Relaxed crystal structures

Si3N4 (Fd-3m), relaxed in r2SCAN+rVV10:
{"group": "Fd-3m", "origin": 2, "cell": {"a": 7.723}, "sites": [["Si", "8a", 0.125, 0.125, 0.125], ["Si", "16d", 0.5, 0.5, 0.5], ["N", "32e", 0.2574, 0.2574, 0.2574]]}

Cd2SiO4 (Fd-3m), relaxed in r2SCAN+rVV10:
{"group": "Fd-3m", "origin": 2, "cell": {"a": 8.668}, "sites": [["Si", "8a", 0.125, 0.125, 0.125], ["Cd", "16d", 0.5, 0.5, 0.5], ["O", "32e", 0.2354, 0.2354, 0.2354]]}

Li2CdCl4 (Fd-3m), relaxed in r2SCAN+rVV10:
{"group": "Fd-3m", "origin": 2, "cell": {"a": 10.589}, "sites": [["Cd", "8a", 0.125, 0.125, 0.125], ["Li", "16d", 0.5, 0.5, 0.5], ["Cl", "32e", 0.2598, 0.2598, 0.2598]]}

Na2HgF4 (Fd-3m), relaxed in r2SCAN+rVV10:
{"group": "Fd-3m", "origin": 2, "cell": {"a": 9.369}, "sites": [["Hg", "8a", 0.125, 0.125, 0.125], ["Na", "16d", 0.5, 0.5, 0.5], ["F", "32e", 0.2597, 0.2597, 0.2597]]}

Na2CdF4 (Fd-3m), relaxed in r2SCAN+rVV10:
{"group": "Fd-3m", "origin": 2, "cell": {"a": 9.282}, "sites": [["Cd", "8a", 0.125, 0.125, 0.125], ["Na", "16d", 0.5, 0.5, 0.5], ["F", "32e", 0.2569, 0.2569, 0.2569]]}

Na2HgCl4 (Fd-3m), relaxed in r2SCAN+rVV10:
{"group": "Fd-3m", "origin": 2, "cell": {"a": 11.22}, "sites": [["Hg", "8a", 0.125, 0.125, 0.125], ["Na", "16d", 0.5, 0.5, 0.5], ["Cl", "32e", 0.2546, 0.2546, 0.2546]]}

Li2HgCl4 (Fd-3m), relaxed in r2SCAN:
{"group": "Fd-3m", "origin": 2, "cell": {"a": 10.706}, "sites": [["Hg", "8a", 0.125, 0.125, 0.125], ["Li", "16d", 0.5, 0.5, 0.5], ["Cl", "32e", 0.2608, 0.2608, 0.2608]]}

Li2HgCl4 (Imma), relaxed in r2SCAN+rVV10:
{"group": "Imma", "cell": {"a": 7.508, "b": 7.776, "c": 10.34}, "sites": [["Li", "4c", 0.25, 0.25, 0.25], ["Li", "4e", 0, 0.25, 0.6415], ["Hg", "4a", 0, 0, 0], ["Cl", "8h", 0, 0.0198, 0.2481], ["Cl", "8i", 0.2543, 0.25, 0.0039]]}

Li2HgCl4 (Cmmm), relaxed in r2SCAN+rVV10:
{"group": "Cmmm", "cell": {"a": 7.273, "b": 10.564, "c": 3.746}, "sites": [["Hg", "2a", 0, 0, 0], ["Li", "4f", 0.25, 0.25, 0.5], ["Cl", "4h", 0.2577, 0, 0.5], ["Cl", "4i", 0, 0.2529, 0]]}
